Relaxed structures from a DFT study of S on Si's site next to interstitial Ni in Si (Fd-3m)

They can include metastable forms and reference structures, such as a clean host or a free molecule. Learned potentials proposed many of the starting structures, and made any amorphous part.

A periodic cell (NiSSi215, charge -1, net moment 1 μB), relaxed in HSE06:
217
Lattice="16.3327 0 0 0 0 16.3327 0 -16.3327 0" pbc="T T T"
Si 8.204 -1.562 0.189
Si 11.577 -15.725 0.547
Si 11.679 -4.839 0.635
Si 0.674 -15.646 0.677
Si 5.965 -15.507 0.668
Si 8.842 -12.96 0.671
Si 3.342 -12.867 0.668
Si 14.302 -12.925 0.679
Si 0.67 -10.194 0.675
Si 6.13 -10.211 0.677
Si 11.564 -10.22 0.676
Si 3.396 -7.497 0.679
Si 8.853 -7.489 0.676
Si 14.317 -7.512 0.678
Si 0.68 -4.768 0.681
Si 6.084 -4.78 0.687
Si 3.385 -2.033 0.673
Si 14.297 -2.044 0.69
S 9.988 -1.75 1.348
Si 10.242 -14.355 1.964
Si 15.657 -14.285 2.047
Si 7.494 -11.581 2.03
Si 12.923 -11.583 2.039
Si 2.013 -11.532 2.047
Si 10.211 -8.853 2.04
Si 15.655 -8.86 2.048
Si 4.773 -8.846 2.038
Si 2.038 -6.134 2.04
Si 7.493 -6.119 2.027
Si 4.732 -3.403 2.038
Si 15.66 -3.404 2.045
Si 2.032 -0.672 2.042
Si 12.943 -0.66 2.031
Si 7.236 -0.536 2.029
Si 4.66 -14.193 2.054
Si 12.985 -6.167 2.051
Si 10.533 -3.617 2.236
Si 8.851 -15.7 3.325
Si 14.304 -15.657 3.404
Si 3.381 -15.636 3.407
Si 11.553 -12.968 3.373
Si 0.678 -12.921 3.406
Si 6.126 -12.927 3.398
Si 3.413 -10.206 3.403
Si 8.849 -10.217 3.398
Si 14.282 -10.218 3.402
Si 0.689 -7.501 3.406
Si 6.135 -7.481 3.398
Si 11.577 -7.493 3.401
Si 3.391 -4.771 3.404
Si 8.852 -4.77 3.408
Si 14.325 -4.779 3.418
Si 0.683 -2.042 3.409
Si 6.072 -2.034 3.399
Si 11.751 -2.085 3.534
Si 7.51 -14.318 4.722
Si 10.214 -11.588 4.748
Si 7.493 -3.372 4.74
Si 10.22 -0.722 4.728
Si 2.033 -14.281 4.776
Si 12.927 -14.3 4.753
Si 4.775 -11.566 4.766
Si 15.644 -11.571 4.769
Si 2.053 -8.852 4.767
Si 12.93 -8.854 4.769
Si 7.496 -8.847 4.76
Si 4.77 -6.122 4.759
Si 10.222 -6.131 4.774
Si 15.673 -6.142 4.774
Si 2.042 -3.403 4.77
Si 4.742 -0.67 4.774
Si 15.665 -0.677 4.776
Si 13.054 -3.435 4.88
Si 6.138 -15.651 6.109
Si 11.56 -15.669 6.103
Si 0.68 -15.645 6.137
Si 3.411 -12.926 6.125
Si 8.846 -12.945 6.106
Si 14.28 -12.936 6.124
Si 0.682 -10.211 6.124
Si 6.133 -10.204 6.126
Si 11.566 -10.221 6.121
Si 3.412 -7.486 6.125
Si 8.857 -7.493 6.133
Si 14.294 -7.492 6.129
Si 0.69 -4.767 6.136
Si 6.137 -4.751 6.105
Si 11.587 -4.772 6.147
Si 3.394 -2.036 6.134
Si 8.859 -2.04 6.123
Si 14.361 -2.033 6.196
Si 4.778 -14.29 7.477
Si 10.208 -14.301 7.475
Si 15.64 -14.291 7.492
Si 2.043 -11.57 7.486
Si 7.493 -11.577 7.477
Si 12.926 -11.574 7.49
Si 10.213 -8.861 7.495
Si 15.656 -8.851 7.489
Si 4.77 -8.846 7.486
Si 2.053 -6.128 7.49
Si 7.492 -6.116 7.477
Si 12.935 -6.14 7.503
Si 4.774 -3.397 7.479
Si 10.213 -3.405 7.491
Si 15.69 -3.411 7.53
Si 2.04 -0.676 7.495
Si 7.492 -0.679 7.48
Si 12.925 -0.681 7.489
Si 8.851 -15.654 8.849
Si 3.412 -15.648 8.84
Si 0.677 -12.93 8.845
Si 6.133 -12.93 8.845
Si 11.563 -12.939 8.847
Si 3.404 -10.207 8.845
Si 14.29 -10.211 8.848
Si 0.683 -7.486 8.848
Si 6.132 -7.481 8.84
Si 3.415 -4.761 8.843
Si 6.133 -2.039 8.846
Si 14.277 -15.649 8.855
Si 8.85 -10.225 8.853
Si 11.569 -7.495 8.86
Si 8.85 -4.763 8.851
Si 14.292 -4.766 8.86
Si 0.695 -2.036 8.867
Si 11.566 -2.039 8.856
Si 2.046 -14.289 10.199
Si 7.489 -14.292 10.211
Si 12.914 -14.296 10.222
Si 4.767 -11.568 10.203
Si 10.201 -11.594 10.224
Si 15.649 -11.571 10.209
Si 12.929 -8.855 10.216
Si 2.043 -8.847 10.209
Si 7.491 -8.846 10.201
Si 4.773 -6.123 10.206
Si 10.213 -6.119 10.217
Si 15.651 -6.13 10.214
Si 2.044 -3.406 10.204
Si 7.495 -3.395 10.214
Si 12.929 -3.401 10.218
Si 4.767 -0.677 10.203
Si 10.206 -0.678 10.223
Si 15.645 -0.681 10.207
Si 3.382 -2.032 11.546
Si 6.126 -15.653 11.568
Si 11.563 -15.655 11.598
Si 0.675 -15.644 11.555
Si 8.856 -12.966 11.604
Si 3.401 -12.926 11.563
Si 14.284 -12.93 11.568
Si 0.677 -10.205 11.568
Si 6.13 -10.205 11.562
Si 11.566 -10.22 11.57
Si 3.407 -7.483 11.565
Si 8.848 -7.485 11.568
Si 14.285 -7.486 11.576
Si 0.682 -4.764 11.567
Si 6.127 -4.757 11.569
Si 11.558 -4.743 11.589
Si 8.844 -2.036 11.591
Si 14.289 -2.035 11.574
Si 4.761 -14.285 12.922
Si 15.654 -14.287 12.921
Si 2.043 -11.563 12.926
Si 7.485 -11.571 12.924
Si 12.916 -11.583 12.936
Si 10.207 -8.852 12.927
Si 15.643 -8.851 12.933
Si 4.772 -8.84 12.924
Si 2.036 -6.131 12.926
Si 7.501 -6.111 12.934
Si 12.928 -6.114 12.932
Si 4.712 -3.407 12.891
Si 15.652 -3.403 12.925
Si 2.026 -0.675 12.918
Si 7.482 -0.664 12.945
Si 12.927 -0.694 12.947
Si 10.172 -14.361 13.001
Si 10.251 -3.332 12.972
Si 6.05 -2.04 14.225
Si 3.381 -15.64 14.274
Si 14.298 -15.645 14.278
Si 11.566 -12.958 14.294
Si 0.674 -12.92 14.282
Si 6.121 -12.924 14.286
Si 3.404 -10.197 14.284
Si 8.85 -10.217 14.289
Si 14.279 -10.215 14.29
Si 0.674 -7.487 14.289
Si 6.134 -7.479 14.289
Si 11.567 -7.486 14.286
Si 3.39 -4.768 14.287
Si 8.875 -4.734 14.279
Si 14.287 -4.75 14.295
Si 0.674 -2.038 14.287
Si 8.88 -15.79 14.421
Si 11.519 -1.899 14.382
Si 2.027 -14.279 15.646
Si 7.471 -14.306 15.629
Si 4.758 -11.559 15.644
Si 10.204 -11.588 15.65
Si 2.036 -8.846 15.648
Si 7.49 -8.849 15.647
Si 4.746 -6.139 15.647
Si 15.649 -6.122 15.648
Si 7.358 -3.468 15.56
Si 2.032 -3.403 15.647
Si 12.925 -3.351 15.619
Si 4.731 -0.663 15.64
Si 12.956 -14.288 15.656
Si 15.652 -11.562 15.653
Si 12.925 -8.85 15.654
Si 10.208 -6.123 15.651
Ni 10.131 -0.736 15.732
Si 15.647 -0.678 15.65

A periodic cell (NiSSi215), relaxed in HSE06:
217
Lattice="16.3327 0 0 0 0 16.3327 0 -16.3327 0" pbc="T T T"
Si 11.592 -15.75 0.575
Si 11.608 -4.674 0.605
Si 0.749 -15.607 0.704
Si 6.128 -15.648 0.68
Si 8.881 -12.966 0.676
Si 3.429 -12.902 0.692
Si 14.29 -12.945 0.68
Si 0.674 -10.207 0.681
Si 6.149 -10.207 0.68
Si 11.572 -10.208 0.674
Si 3.4 -7.489 0.683
Si 8.863 -7.468 0.666
Si 14.286 -7.469 0.675
Si 0.685 -4.773 0.654
Si 6.125 -4.77 0.676
Si 3.418 -2.037 0.691
Si 8.839 -2.044 0.665
S 15.058 -1.506 1.448
Si 10.265 -14.358 2.022
Si 4.777 -14.283 2.046
Si 15.659 -14.288 2.049
Si 2.044 -11.559 2.045
Si 7.512 -11.587 2.035
Si 12.932 -11.573 2.034
Si 4.773 -8.851 2.041
Si 10.212 -8.84 2.03
Si 15.645 -8.839 2.035
Si 7.493 -6.126 2.035
Si 12.908 -6.085 1.995
Si 4.773 -3.408 2.044
Si 10.213 -3.408 2.011
Si 7.488 -0.684 2.033
Si 2.041 -6.123 2.05
Si 2.074 -0.676 2.064
Si 12.96 -0.646 2.128
Si 15.794 -3.47 2.183
Si 8.862 -15.666 3.392
Si 3.426 -15.644 3.416
Si 0.685 -12.923 3.407
Si 6.14 -12.928 3.403
Si 11.582 -12.948 3.391
Si 3.408 -10.205 3.407
Si 8.857 -10.208 3.392
Si 14.292 -10.207 3.396
Si 0.68 -7.489 3.403
Si 6.134 -7.489 3.398
Si 11.574 -7.465 3.377
Si 3.416 -4.767 3.41
Si 8.854 -4.758 3.389
Si 14.265 -4.773 3.407
Si 11.579 -2.074 3.392
Si 6.131 -2.041 3.402
Si 14.314 -15.607 3.471
Si 0.779 -2.042 3.501
Si 10.215 -11.577 4.745
Si 12.93 -8.834 4.745
Si 2.046 -14.29 4.768
Si 7.504 -14.293 4.756
Si 12.939 -14.255 4.803
Si 4.77 -11.571 4.764
Si 15.656 -11.559 4.766
Si 7.491 -8.853 4.756
Si 2.046 -8.844 4.768
Si 4.775 -6.132 4.763
Si 10.209 -6.123 4.751
Si 15.661 -6.123 4.764
Si 2.109 -3.418 4.831
Si 7.495 -3.403 4.758
Si 12.938 -3.401 4.783
Si 4.78 -0.679 4.771
Si 10.23 -0.681 4.754
Si 15.675 -0.676 4.797
Si 0.694 -15.644 6.149
Si 6.136 -15.648 6.122
Si 11.576 -15.647 6.128
Si 3.405 -12.929 6.127
Si 8.855 -12.927 6.118
Si 0.684 -10.205 6.131
Si 6.128 -10.207 6.123
Si 11.574 -10.207 6.105
Si 3.406 -7.483 6.128
Si 8.85 -7.488 6.114
Si 14.293 -7.489 6.123
Si 0.688 -4.767 6.138
Si 6.131 -4.763 6.121
Si 11.568 -4.772 6.124
Si 8.858 -2.043 6.116
Si 14.302 -2.037 6.14
Si 14.302 -12.902 6.151
Si 3.438 -2.031 6.16
Si 4.764 -14.294 7.486
Si 10.209 -14.288 7.484
Si 15.656 -14.283 7.499
Si 2.042 -11.571 7.492
Si 7.487 -11.572 7.481
Si 12.93 -11.547 7.494
Si 10.207 -8.856 7.47
Si 15.651 -8.851 7.495
Si 4.764 -8.85 7.486
Si 2.04 -6.132 7.497
Si 7.486 -6.131 7.477
Si 12.93 -6.132 7.483
Si 4.775 -3.41 7.497
Si 10.208 -3.408 7.482
Si 15.655 -3.408 7.495
Si 2.049 -0.679 7.502
Si 7.488 -0.682 7.476
Si 12.93 -0.679 7.491
Si 8.837 -15.647 8.833
Si 6.121 -12.928 8.843
Si 11.57 -12.921 8.842
Si 3.4 -10.207 8.85
Si 8.845 -10.208 8.84
Si 6.123 -7.486 8.845
Si 11.566 -7.499 8.835
Si 8.842 -4.77 8.838
Si 14.287 -4.77 8.847
Si 6.117 -2.039 8.839
Si 11.564 -2.044 8.842
Si 3.4 -15.648 8.858
Si 14.29 -15.648 8.851
Si 0.681 -12.928 8.863
Si 14.29 -10.207 8.871
Si 0.676 -7.489 8.856
Si 3.399 -4.763 8.853
Si 0.68 -2.041 8.854
Si 2.034 -14.293 10.226
Si 7.479 -14.29 10.201
Si 12.923 -14.289 10.204
Si 4.758 -11.572 10.209
Si 10.205 -11.566 10.204
Si 15.645 -11.587 10.235
Si 2.034 -8.853 10.213
Si 7.481 -8.851 10.204
Si 12.928 -8.837 10.219
Si 4.755 -6.131 10.208
Si 10.203 -6.141 10.192
Si 15.646 -6.126 10.215
Si 2.035 -3.403 10.217
Si 7.458 -3.411 10.18
Si 12.919 -3.411 10.203
Si 4.754 -0.682 10.21
Si 10.184 -0.684 10.184
Si 15.644 -0.684 10.211
Si 11.54 -15.651 11.534
Si 8.796 -2.043 11.519
Si 0.67 -15.666 11.584
Si 6.111 -15.647 11.559
Si 14.287 -12.966 11.603
Si 3.396 -12.927 11.577
Si 8.838 -12.926 11.56
Si 0.67 -10.208 11.579
Si 6.118 -10.208 11.567
Si 11.568 -10.208 11.568
Si 3.391 -7.488 11.572
Si 8.842 -7.493 11.565
Si 14.277 -7.468 11.585
Si 0.667 -4.758 11.576
Si 6.116 -4.77 11.564
Si 11.55 -4.777 11.552
Si 3.394 -2.043 11.581
Si 14.275 -2.044 11.561
Si 10.122 -3.429 12.845
Si 4.762 -14.288 12.931
Si 10.19 -14.297 12.913
Si 2.023 -11.577 12.937
Si 7.482 -11.566 12.927
Si 12.926 -11.573 12.931
Si 4.748 -8.856 12.93
Si 10.209 -8.846 12.931
Si 15.64 -8.84 12.934
Si 2.029 -6.123 12.931
Si 7.469 -6.141 12.925
Si 12.924 -6.093 12.949
Si 4.76 -3.408 12.93
Si 15.622 -3.408 12.935
Si 7.462 -0.684 12.906
Si 12.848 -0.718 12.883
Si 15.633 -14.358 12.987
Si 2.032 -0.681 12.952
Si 11.467 -2.102 14.189
Si 8.811 -15.651 14.263
Si 14.186 -15.75 14.314
Si 3.406 -15.647 14.299
Si 0.669 -12.948 14.304
Si 6.12 -12.921 14.292
Si 11.551 -12.934 14.273
Si 3.383 -10.207 14.297
Si 8.846 -10.208 14.29
Si 14.284 -10.208 14.294
Si 0.655 -7.465 14.296
Si 6.113 -7.499 14.288
Si 11.565 -7.474 14.287
Si 3.402 -4.772 14.29
Si 8.829 -4.777 14.272
Si 14.216 -4.674 14.33
Si 0.67 -2.074 14.301
Si 6.12 -2.044 14.286
Si 7.482 -14.289 15.645
Si 12.916 -14.289 15.638
Si 10.209 -11.573 15.648
Si 7.496 -8.837 15.65
Si 12.926 -8.838 15.649
Si 10.227 -6.093 15.647
Si 15.606 -6.085 15.63
Si 7.48 -3.412 15.642
Si 12.912 -3.183 15.634
Si 10.161 -0.718 15.571
Si 2.081 -14.255 15.661
Si 15.645 -11.573 15.654
Si 4.772 -11.547 15.652
Si 2.022 -8.834 15.653
Si 4.761 -6.132 15.652
Si 2.061 -3.401 15.66
Si 4.769 -0.679 15.652
Si 15.738 -0.646 15.682
Ni 13.581 -1.011 16.303

A periodic cell (NiSSi215, charge +1, net moment 1 μB), relaxed in HSE06:
217
Lattice="16.3327 0 0 0 0 16.3327 0 -16.3327 0" pbc="T T T"
Ni 8.016 -0.173 0.281
Si 8.997 -2.227 0.46
Si 5.996 -15.561 0.632
Si 0.675 -15.652 0.679
Si 11.58 -15.662 0.677
Si 3.389 -12.919 0.68
Si 8.855 -12.898 0.695
Si 14.292 -12.93 0.681
Si 0.679 -10.205 0.678
Si 6.124 -10.205 0.678
Si 11.576 -10.203 0.683
Si 3.406 -7.485 0.676
Si 8.851 -7.49 0.675
Si 14.298 -7.489 0.676
Si 0.681 -4.765 0.678
Si 6.142 -4.772 0.662
Si 11.57 -4.77 0.675
Si 3.386 -2.04 0.679
Si 14.291 -2.046 0.675
Si 10.179 -14.318 2.024
Si 15.651 -14.29 2.043
Si 2.033 -11.561 2.046
Si 12.92 -11.58 2.041
Si 4.763 -8.845 2.039
Si 10.212 -8.844 2.041
Si 15.655 -8.846 2.04
Si 2.059 -6.109 2.037
Si 7.49 -6.13 2.036
Si 12.936 -6.13 2.034
Si 4.799 -3.374 2.006
Si 10.216 -3.411 2.046
Si 15.652 -3.404 2.038
Si 2.033 -0.677 2.043
Si 12.938 -0.682 2.041
Si 4.734 -14.246 2.089
Si 7.486 -11.548 2.051
S 7.299 -0.438 2.359
Si 3.384 -15.65 3.413
Si 14.293 -15.652 3.403
Si 0.676 -12.927 3.404
Si 6.129 -12.899 3.421
Si 11.55 -12.95 3.405
Si 3.399 -10.2 3.402
Si 8.852 -10.197 3.409
Si 14.287 -10.212 3.4
Si 0.688 -7.475 3.398
Si 6.127 -7.486 3.398
Si 11.574 -7.484 3.399
Si 8.852 -4.771 3.395
Si 14.289 -4.763 3.396
Si 3.432 -4.738 3.399
Si 0.677 -2.042 3.402
Si 11.568 -2.038 3.394
Si 8.839 -15.576 3.526
Si 6.086 -2.04 3.486
Si 2.032 -14.283 4.773
Si 12.929 -14.293 4.762
Si 7.457 -14.233 4.834
Si 4.754 -11.552 4.775
Si 10.207 -11.566 4.765
Si 15.649 -11.566 4.764
Si 2.039 -8.84 4.763
Si 7.486 -8.841 4.766
Si 12.932 -8.846 4.76
Si 4.769 -6.122 4.757
Si 10.212 -6.126 4.763
Si 15.652 -6.121 4.757
Si 2.046 -3.397 4.758
Si 7.518 -3.403 4.769
Si 12.927 -3.402 4.759
Si 4.737 -0.652 4.803
Si 10.205 -0.703 4.775
Si 15.652 -0.68 4.764
Si 0.675 -15.651 6.128
Si 11.562 -15.643 6.123
Si 3.4 -12.925 6.13
Si 14.288 -12.928 6.124
Si 0.679 -10.205 6.123
Si 6.124 -10.198 6.13
Si 11.573 -10.207 6.122
Si 3.402 -7.48 6.121
Si 8.849 -7.484 6.124
Si 14.296 -7.486 6.119
Si 0.683 -4.763 6.116
Si 6.12 -4.758 6.118
Si 11.572 -4.765 6.122
Si 3.39 -2.045 6.14
Si 8.849 -2.043 6.15
Si 14.288 -2.042 6.119
Si 6.116 -15.641 6.159
Si 8.856 -12.898 6.159
Si 4.752 -14.28 7.506
Si 10.208 -14.287 7.495
Si 15.647 -14.289 7.486
Si 2.038 -11.565 7.488
Si 7.479 -11.553 7.502
Si 12.93 -11.568 7.486
Si 4.76 -8.84 7.485
Si 10.209 -8.849 7.482
Si 15.652 -8.846 7.485
Si 2.039 -6.123 7.481
Si 7.489 -6.122 7.481
Si 12.935 -6.128 7.479
Si 4.762 -3.403 7.487
Si 10.216 -3.411 7.494
Si 15.653 -3.403 7.476
Si 2.035 -0.675 7.491
Si 7.484 -0.679 7.5
Si 12.925 -0.682 7.48
Si 14.287 -15.653 8.842
Si 0.678 -12.929 8.846
Si 3.403 -10.205 8.847
Si 8.851 -10.207 8.85
Si 14.293 -10.209 8.846
Si 0.682 -7.487 8.844
Si 6.126 -7.486 8.844
Si 11.575 -7.491 8.839
Si 3.401 -4.768 8.844
Si 8.849 -4.77 8.847
Si 14.297 -4.768 8.838
Si 0.681 -2.045 8.84
Si 6.122 -2.047 8.849
Si 11.574 -2.043 8.848
Si 3.395 -15.652 8.855
Si 8.85 -15.651 8.853
Si 6.124 -12.924 8.857
Si 11.574 -12.929 8.85
Si 2.035 -14.29 10.211
Si 7.487 -14.291 10.21
Si 12.932 -14.291 10.208
Si 4.761 -11.567 10.213
Si 10.209 -11.571 10.21
Si 15.652 -11.57 10.208
Si 7.485 -8.859 10.201
Si 2.041 -8.848 10.207
Si 12.931 -8.849 10.206
Si 4.762 -6.129 10.203
Si 10.212 -6.135 10.199
Si 15.653 -6.127 10.204
Si 2.039 -3.406 10.202
Si 7.485 -3.41 10.203
Si 12.939 -3.408 10.199
Si 4.76 -0.685 10.205
Si 10.212 -0.682 10.207
Si 15.658 -0.682 10.194
Si 8.853 -7.51 11.547
Si 14.31 -2.049 11.55
Si 0.675 -15.654 11.567
Si 6.125 -15.659 11.56
Si 11.574 -15.656 11.567
Si 3.399 -12.929 11.569
Si 8.851 -12.936 11.573
Si 14.294 -12.933 11.569
Si 0.682 -10.21 11.568
Si 6.126 -10.216 11.576
Si 11.573 -10.212 11.568
Si 3.405 -7.491 11.567
Si 14.294 -7.489 11.566
Si 0.683 -4.769 11.566
Si 6.125 -4.773 11.56
Si 11.577 -4.773 11.555
Si 8.851 -2.05 11.556
Si 3.399 -2.048 11.562
Si 4.756 -14.308 12.918
Si 10.22 -14.289 12.933
Si 15.651 -14.294 12.932
Si 2.041 -11.571 12.932
Si 7.488 -11.585 12.939
Si 12.934 -11.572 12.928
Si 4.764 -8.852 12.93
Si 10.209 -8.855 12.927
Si 15.654 -8.849 12.928
Si 7.485 -6.162 12.891
Si 2.044 -6.129 12.926
Si 12.932 -6.13 12.927
Si 4.761 -3.41 12.917
Si 10.208 -3.42 12.909
Si 15.655 -3.409 12.926
Si 2.035 -0.69 12.923
Si 7.486 -0.692 12.914
Si 12.956 -0.686 12.9
Si 8.854 -4.82 14.235
Si 11.604 -2.066 14.236
Si 3.391 -15.653 14.282
Si 8.857 -15.68 14.277
Si 14.29 -15.659 14.288
Si 6.111 -12.96 14.287
Si 0.679 -12.933 14.291
Si 11.575 -12.93 14.296
Si 3.407 -10.215 14.291
Si 8.847 -10.213 14.292
Si 14.295 -10.211 14.289
Si 0.686 -7.491 14.287
Si 6.128 -7.492 14.284
Si 11.572 -7.494 14.288
Si 3.406 -4.768 14.285
Si 14.294 -4.77 14.288
Si 6.132 -2.055 14.275
Si 0.679 -2.046 14.289
Si 7.487 -8.849 15.649
Si 12.937 -8.849 15.649
Si 4.766 -6.129 15.645
Si 10.21 -6.132 15.644
Si 15.658 -6.129 15.649
Si 7.488 -3.475 15.569
Si 2.04 -3.411 15.645
Si 12.93 -3.408 15.648
Si 4.745 -0.712 15.631
Si 10.284 -0.691 15.6
Si 15.652 -0.684 15.649
Si 2.039 -14.294 15.654
Si 7.536 -14.274 15.662
Si 12.936 -14.291 15.653
Si 4.77 -11.579 15.655
Si 10.221 -11.56 15.652
Si 15.653 -11.57 15.653
Si 2.046 -8.85 15.652

A periodic cell (NiSSi215, charge +2), relaxed in HSE06:
217
Lattice="16.3327 0 0 0 0 16.3327 0 -16.3327 0" pbc="T T T"
Ni 8.059 -0.181 0.232
Si 8.999 -2.207 0.527
Si 6.001 -15.551 0.612
Si 0.674 -15.649 0.681
Si 11.603 -15.645 0.692
Si 3.394 -12.923 0.676
Si 8.855 -12.894 0.692
Si 14.299 -12.922 0.687
Si 0.681 -10.204 0.681
Si 6.122 -10.203 0.679
Si 11.576 -10.2 0.686
Si 3.402 -7.486 0.681
Si 8.85 -7.493 0.679
Si 14.292 -7.483 0.68
Si 0.679 -4.764 0.681
Si 6.132 -4.787 0.675
Si 11.57 -4.768 0.671
Si 3.378 -2.038 0.677
Si 14.295 -2.043 0.678
Si 10.192 -14.304 2.02
Si 15.655 -14.286 2.046
Si 2.038 -11.563 2.048
Si 12.923 -11.575 2.044
Si 7.486 -11.546 2.05
Si 4.761 -8.846 2.042
Si 10.212 -8.844 2.045
Si 15.652 -8.844 2.044
Si 2.051 -6.114 2.038
Si 7.488 -6.139 2.042
Si 12.932 -6.124 2.045
Si 4.775 -3.392 2
Si 15.652 -3.404 2.041
Si 2.029 -0.676 2.044
Si 12.952 -0.679 2.048
Si 4.741 -14.251 2.095
Si 10.234 -3.42 2.093
S 7.42 -0.565 2.242
Si 3.381 -15.65 3.41
Si 14.3 -15.647 3.411
Si 0.679 -12.925 3.407
Si 6.131 -12.897 3.419
Si 11.557 -12.941 3.412
Si 3.399 -10.202 3.405
Si 8.851 -10.197 3.411
Si 14.288 -10.21 3.405
Si 0.685 -7.478 3.403
Si 6.124 -7.49 3.405
Si 11.572 -7.485 3.405
Si 8.846 -4.786 3.409
Si 14.292 -4.762 3.403
Si 3.418 -4.748 3.407
Si 0.675 -2.041 3.404
Si 11.592 -2.03 3.412
Si 8.864 -15.599 3.495
Si 6.084 -2.072 3.46
Si 2.032 -14.281 4.776
Si 7.455 -14.258 4.807
Si 12.931 -14.291 4.766
Si 4.754 -11.554 4.778
Si 10.207 -11.565 4.766
Si 15.65 -11.565 4.767
Si 2.039 -8.842 4.765
Si 7.486 -8.843 4.77
Si 12.932 -8.846 4.766
Si 4.766 -6.125 4.761
Si 10.215 -6.132 4.775
Si 15.653 -6.123 4.763
Si 2.041 -3.399 4.76
Si 7.519 -3.407 4.773
Si 12.937 -3.406 4.774
Si 10.214 -0.705 4.785
Si 15.654 -0.679 4.769
Si 4.752 -0.648 4.782
Si 0.676 -15.65 6.131
Si 11.568 -15.64 6.13
Si 3.399 -12.924 6.132
Si 8.858 -12.915 6.143
Si 14.289 -12.926 6.127
Si 0.679 -10.204 6.126
Si 6.124 -10.2 6.132
Si 11.572 -10.207 6.126
Si 3.4 -7.482 6.125
Si 8.847 -7.488 6.131
Si 14.294 -7.486 6.125
Si 0.682 -4.763 6.123
Si 6.115 -4.76 6.122
Si 11.572 -4.765 6.13
Si 3.4 -2.049 6.128
Si 14.294 -2.039 6.129
Si 6.12 -15.646 6.155
Si 8.849 -2.043 6.153
Si 4.753 -14.281 7.502
Si 10.208 -14.288 7.496
Si 15.647 -14.288 7.489
Si 2.037 -11.564 7.49
Si 7.48 -11.563 7.494
Si 12.93 -11.567 7.489
Si 10.208 -8.852 7.489
Si 4.76 -8.841 7.488
Si 15.651 -8.846 7.488
Si 2.039 -6.124 7.485
Si 7.488 -6.121 7.483
Si 12.934 -6.128 7.487
Si 4.761 -3.403 7.488
Si 10.215 -3.41 7.498
Si 15.655 -3.403 7.485
Si 2.041 -0.676 7.485
Si 7.484 -0.679 7.502
Si 12.927 -0.682 7.485
Si 14.285 -15.65 8.848
Si 0.676 -12.927 8.847
Si 3.401 -10.204 8.848
Si 14.292 -10.207 8.849
Si 0.68 -7.486 8.847
Si 6.123 -7.483 8.846
Si 11.572 -7.49 8.844
Si 3.399 -4.766 8.847
Si 8.847 -4.769 8.849
Si 14.296 -4.766 8.844
Si 0.683 -2.043 8.844
Si 6.119 -2.045 8.849
Si 3.396 -15.651 8.852
Si 8.848 -15.649 8.853
Si 6.124 -12.925 8.854
Si 11.572 -12.927 8.852
Si 8.849 -10.211 8.852
Si 11.572 -2.041 8.85
Si 2.033 -14.29 10.208
Si 7.486 -14.289 10.21
Si 12.929 -14.288 10.212
Si 4.76 -11.566 10.209
Si 10.209 -11.572 10.215
Si 15.651 -11.567 10.21
Si 7.483 -8.852 10.205
Si 2.039 -8.846 10.209
Si 12.93 -8.848 10.209
Si 4.76 -6.127 10.206
Si 10.208 -6.134 10.203
Si 15.652 -6.126 10.208
Si 2.039 -3.405 10.206
Si 7.48 -3.409 10.202
Si 12.935 -3.405 10.204
Si 4.756 -0.685 10.204
Si 10.21 -0.679 10.207
Si 15.652 -0.68 10.202
Si 0.674 -15.651 11.568
Si 6.117 -15.653 11.554
Si 11.568 -15.653 11.571
Si 3.394 -12.925 11.564
Si 8.846 -12.935 11.577
Si 14.292 -12.929 11.571
Si 0.679 -10.207 11.569
Si 6.121 -10.211 11.572
Si 11.571 -10.208 11.571
Si 3.401 -7.488 11.569
Si 8.85 -7.497 11.561
Si 14.292 -7.487 11.569
Si 0.68 -4.767 11.568
Si 6.121 -4.768 11.565
Si 11.576 -4.775 11.556
Si 3.398 -2.044 11.566
Si 8.846 -2.048 11.552
Si 14.297 -2.047 11.563
Si 4.749 -14.303 12.913
Si 10.227 -14.279 12.941
Si 15.65 -14.291 12.932
Si 2.038 -11.569 12.931
Si 7.487 -11.575 12.935
Si 12.935 -11.565 12.93
Si 10.207 -8.851 12.93
Si 4.76 -8.85 12.93
Si 15.653 -8.847 12.93
Si 2.04 -6.128 12.928
Si 7.477 -6.145 12.912
Si 12.93 -6.129 12.929
Si 4.755 -3.41 12.923
Si 10.198 -3.421 12.903
Si 15.651 -3.406 12.928
Si 2.032 -0.688 12.924
Si 7.477 -0.689 12.904
Si 12.938 -0.679 12.92
Si 11.579 -2.078 14.245
Si 8.837 -15.665 14.263
Si 14.291 -15.654 14.293
Si 3.384 -15.644 14.279
Si 0.677 -12.928 14.292
Si 6.095 -12.94 14.272
Si 11.58 -12.92 14.303
Si 3.401 -10.21 14.29
Si 8.845 -10.209 14.293
Si 14.294 -10.206 14.292
Si 0.681 -7.487 14.29
Si 6.122 -7.492 14.288
Si 11.572 -7.492 14.289
Si 3.399 -4.767 14.289
Si 8.859 -4.8 14.258
Si 14.291 -4.767 14.288
Si 0.675 -2.044 14.289
Si 6.126 -2.044 14.272
Si 7.518 -14.248 15.648
Si 4.758 -6.132 15.645
Si 7.466 -3.455 15.601
Si 2.033 -3.41 15.645
Si 4.735 -0.707 15.628
Si 10.283 -0.658 15.622
Si 2.035 -14.29 15.655
Si 12.946 -14.278 15.654
Si 4.764 -11.57 15.656
Si 10.22 -11.553 15.653
Si 15.655 -11.564 15.654
Si 2.042 -8.847 15.653
Si 7.485 -8.848 15.651
Si 12.936 -8.846 15.653
Si 10.209 -6.135 15.65
Si 15.653 -6.126 15.652
Si 12.931 -3.402 15.652
Si 15.652 -0.681 15.651
